Relaxed structures: P63/mmc Li3P(10-10) on P63/mmc WSe2(0001)

2 cells of Li3P(10-10) on 7 of WSe2(0001), with [1-21-3] along [5-4-10]; the film is strained by +3.4% and +0.3% in the plane and −0.4% along its normal. The learned potential PET-MAD placed the film on the substrate, for up to three pairs of terminations. DFT then relaxed up to 6 Å on each side of the interface, with the rest of the substrate held and the rest of the film rigid, and the same atoms of each slab alone.

The interface (84 Li, 28 P, 56 Se and 28 W atoms), relaxed in r2SCAN+rVV10:
196
Lattice="-1.6497 8.5719 0 -6.5986 -5.7146 0 0 0 64" pbc="T T F"
Se -6.592 -1.912 6.69
Se -3.293 -1.912 6.69
Se -4.942 0.946 6.69
Se -1.643 0.946 6.69
Se -6.592 3.803 6.69
Se -3.293 3.803 6.69
Se -1.643 6.66 6.69
W -6.595 -3.817 8.353
W -4.945 -0.959 8.353
W -1.646 -0.959 8.353
W -6.595 1.898 8.353
W -3.296 1.898 8.353
W -4.945 4.755 8.353
W -1.646 4.755 8.353
Se -6.595 -1.912 10.014
Se -3.296 -1.912 10.014
Se -4.945 0.945 10.014
Se -1.646 0.945 10.014
Se -6.595 3.803 10.014
Se -3.296 3.803 10.014
Se -1.646 6.66 10.014
Se -6.599 -3.81 13.33
Se -4.949 -0.952 13.33
Se -1.65 -0.952 13.33
Se -6.599 1.905 13.33
Se -3.299 1.905 13.33
Se -4.949 4.762 13.33
Se -1.65 4.762 13.33
W -6.599 -1.905 14.996
W -3.299 -1.905 14.996
W -4.949 0.952 14.996
W -1.65 0.952 14.996
W -6.599 3.81 14.996
W -3.299 3.81 14.996
W -1.65 6.667 14.996
Se -6.599 -3.81 16.662
Se -4.949 -0.952 16.662
Se -1.65 -0.952 16.662
Se -6.599 1.905 16.662
Se -3.299 1.905 16.662
Se -4.949 4.762 16.662
Se -1.65 4.762 16.662
Se -6.599 -1.905 19.871
Se -3.299 -1.905 19.871
Se -4.949 0.952 19.871
Se -1.65 0.952 19.871
Se -6.599 3.81 19.871
Se -3.299 3.81 19.871
Se -1.65 6.667 19.871
W -6.599 -3.81 21.538
W -4.949 -0.952 21.538
W -1.65 -0.952 21.538
W -6.599 1.905 21.538
W -3.299 1.905 21.538
W -4.949 4.762 21.538
W -1.65 4.762 21.538
Se -6.599 -1.905 23.204
Se -3.299 -1.905 23.204
Se -4.949 0.952 23.204
Se -1.65 0.952 23.204
Se -6.599 3.81 23.204
Se -3.299 3.81 23.204
Se -1.65 6.667 23.204
Se -6.57 -3.798 26.443
Se -4.922 -0.951 26.424
Se -1.616 -0.941 26.434
Se -6.576 1.919 26.433
Se -3.271 1.913 26.422
Se -4.923 4.769 26.434
Se -1.62 4.774 26.444
W -6.564 -1.895 28.107
W -3.264 -1.896 28.094
W -4.924 0.956 28.081
W -1.627 0.96 28.101
W -6.566 3.82 28.107
W -3.28 3.813 28.097
W -1.62 6.686 28.108
Se -3.277 1.913 29.747
Se -6.573 -3.807 29.78
Se -4.907 -0.945 29.756
Se -1.624 -0.937 29.781
Se -6.564 1.915 29.777
Se -4.918 4.773 29.78
Se -1.632 4.777 29.763
Li -4.236 0.765 32.024
Li -0.868 3.553 32.015
Li -4.274 -2.524 33.242
P -5.881 -0.671 33.23
Li -0.978 0.33 33.218
Li -7.466 1.186 33.199
P -2.566 2.19 33.23
Li -4.172 4.047 33.185
P -6.699 3.616 34.271
P -3.401 6.473 34.27
Li -6.705 -3.056 34.425
Li -3.399 -0.191 34.406
Li -5.046 1.716 34.407
Li -1.743 4.57 34.38
Li -5.877 -0.668 35.621
Li -2.57 2.19 35.622
Li -5.034 5.025 35.56
Li -1.742 7.893 35.558
Li -5.865 -4.008 36.789
Li -2.569 -1.153 36.78
P -4.219 0.756 36.793
Li -5.872 2.655 36.794
P -0.918 3.611 36.798
Li -2.568 5.513 36.783
Li -5.045 -1.622 38.009
Li -6.691 0.268 38.008
Li -1.746 1.236 38.009
Li -3.391 3.125 38.008
P -5.042 5.037 38.039
P -1.742 7.895 38.039
Li -4.218 0.753 39.207
Li -6.693 3.61 39.237
Li -0.919 3.61 39.207
Li -3.394 6.467 39.237
Li -4.219 -2.59 40.435
P -5.868 -0.677 40.407
Li -0.919 0.267 40.435
Li -7.519 1.237 40.434
P -2.568 2.18 40.407
Li -4.22 4.095 40.434
Li -6.695 -3.05 41.648
Li -3.396 -0.193 41.648
Li -5.041 1.696 41.647
Li -1.741 4.553 41.647
P -6.691 3.609 41.678
P -3.392 6.466 41.678
Li -5.868 -0.675 42.846
Li -2.568 2.182 42.846
Li -5.043 5.039 42.876
Li -1.744 7.896 42.876
P -4.218 0.751 44.046
P -0.919 3.608 44.046
Li -5.868 -4.019 44.074
Li -2.569 -1.162 44.074
Li -5.869 2.666 44.073
Li -2.57 5.523 44.073
Li -5.045 -1.622 45.287
Li -6.691 0.268 45.286
Li -1.746 1.236 45.287
Li -3.391 3.125 45.286
P -5.042 5.037 45.317
P -1.742 7.895 45.317
Li -4.218 0.753 46.485
Li -6.693 3.61 46.515
Li -0.919 3.61 46.485
Li -3.394 6.467 46.515
Li -4.219 -2.59 47.713
P -5.868 -0.677 47.685
Li -0.919 0.267 47.713
Li -7.519 1.237 47.712
P -2.568 2.18 47.685
Li -4.22 4.095 47.712
Li -6.695 -3.05 48.926
Li -3.396 -0.193 48.926
Li -5.041 1.696 48.925
Li -1.741 4.553 48.925
P -6.691 3.609 48.956
P -3.392 6.466 48.956
Li -5.868 -0.675 50.124
Li -2.568 2.182 50.124
Li -5.043 5.039 50.154
Li -1.744 7.896 50.154
P -4.218 0.751 51.324
P -0.919 3.608 51.324
Li -5.868 -4.019 51.352
Li -2.569 -1.162 51.352
Li -5.869 2.666 51.351
Li -2.57 5.523 51.351
Li -5.047 -1.628 52.561
Li -6.692 0.273 52.562
Li -1.747 1.229 52.561
Li -3.393 3.13 52.562
P -5.041 5.038 52.57
P -1.742 7.895 52.57
Li -4.217 0.75 53.763
Li -6.69 3.607 53.755
Li -0.917 3.607 53.763
Li -3.391 6.464 53.755
Li -4.219 -2.59 54.953
Li -0.92 0.268 54.953
Li -7.521 1.237 54.95
Li -4.222 4.094 54.95
P -5.868 -0.676 55.06
P -2.568 2.181 55.06
Li -6.646 -3.121 56.075
Li -3.347 -0.263 56.075
Li -5.095 1.77 56.078
Li -1.795 4.627 56.078
P -6.689 3.614 56.174
P -3.39 6.472 56.174
Li -5.036 5.04 57.355
Li -1.737 7.898 57.355

The strained slab of P63/mmc Li3P(10-10) alone (84 Li and 28 P atoms), relaxed in r2SCAN+rVV10:
112
Lattice="-1.6497 8.5719 0 -6.5986 -5.7146 0 0 0 38.4" pbc="T T F"
Li -4.213 0.747 6.526
Li -0.914 3.605 6.526
P -5.864 -0.68 7.707
P -2.564 2.177 7.707
Li -4.27 -2.525 7.804
Li -0.97 0.332 7.804
Li -7.465 1.162 7.807
Li -4.166 4.019 7.807
P -6.69 3.605 8.822
P -3.39 6.462 8.822
Li -6.695 -3.056 8.93
Li -3.396 -0.198 8.93
Li -5.037 1.692 8.929
Li -1.738 4.55 8.929
Li -5.865 -0.683 10.125
Li -2.566 2.174 10.125
Li -5.04 5.032 10.118
Li -1.741 7.889 10.118
Li -5.865 -4.018 11.318
Li -2.566 -1.161 11.318
P -4.214 0.747 11.31
Li -5.868 2.655 11.318
P -0.915 3.604 11.31
Li -2.568 5.512 11.318
Li -5.045 -1.626 12.528
Li -6.69 0.263 12.527
Li -1.745 1.231 12.528
Li -3.39 3.12 12.527
P -5.041 5.033 12.558
P -1.741 7.89 12.558
Li -4.217 0.748 13.726
Li -0.918 3.606 13.726
Li -6.692 3.605 13.756
Li -3.393 6.463 13.756
P -5.867 -0.682 14.926
P -2.567 2.175 14.926
Li -4.218 -2.595 14.954
Li -0.918 0.262 14.954
Li -7.518 1.233 14.953
Li -4.219 4.09 14.953
Li -6.694 -3.055 16.167
Li -3.395 -0.198 16.167
Li -5.04 1.691 16.166
P -6.69 3.604 16.197
Li -1.741 4.549 16.166
P -3.391 6.461 16.197
Li -5.867 -0.68 17.366
Li -2.567 2.177 17.366
Li -5.043 5.034 17.395
Li -1.743 7.891 17.395
Li -5.867 -4.024 18.593
Li -2.568 -1.166 18.593
P -4.217 0.746 18.565
Li -5.868 2.661 18.592
P -0.918 3.604 18.565
Li -2.569 5.518 18.592
Li -5.045 -1.626 19.806
Li -6.69 0.263 19.805
Li -1.745 1.231 19.806
Li -3.39 3.12 19.805
P -5.041 5.033 19.836
P -1.741 7.89 19.836
Li -4.217 0.748 21.005
Li -6.692 3.605 21.034
Li -0.918 3.606 21.005
Li -3.393 6.463 21.034
Li -4.218 -2.595 22.232
P -5.867 -0.682 22.204
Li -0.918 0.262 22.232
Li -7.518 1.233 22.231
P -2.567 2.175 22.204
Li -4.219 4.09 22.231
Li -6.694 -3.055 23.445
Li -3.395 -0.198 23.445
Li -5.04 1.691 23.444
Li -1.741 4.549 23.444
P -6.69 3.604 23.475
P -3.391 6.461 23.475
Li -5.867 -0.68 24.643
Li -2.567 2.177 24.643
Li -5.043 5.034 24.673
Li -1.743 7.891 24.673
P -4.217 0.746 25.843
P -0.918 3.604 25.843
Li -5.867 -4.024 25.871
Li -2.568 -1.166 25.871
Li -5.868 2.661 25.87
Li -2.569 5.518 25.87
Li -5.046 -1.633 27.08
Li -6.692 0.268 27.081
Li -1.746 1.224 27.08
Li -3.392 3.125 27.081
P -5.04 5.033 27.089
P -1.741 7.89 27.089
Li -4.216 0.745 28.282
Li -6.689 3.602 28.274
Li -0.916 3.603 28.282
Li -3.39 6.46 28.274
Li -4.218 -2.594 29.472
Li -0.919 0.263 29.472
Li -7.52 1.232 29.47
Li -4.221 4.09 29.47
P -5.867 -0.681 29.579
P -2.568 2.176 29.579
Li -6.645 -3.125 30.595
Li -3.346 -0.268 30.595
Li -5.094 1.765 30.597
Li -1.794 4.622 30.597
P -6.688 3.61 30.693
P -3.389 6.467 30.693
Li -5.035 5.035 31.874
Li -1.736 7.893 31.874
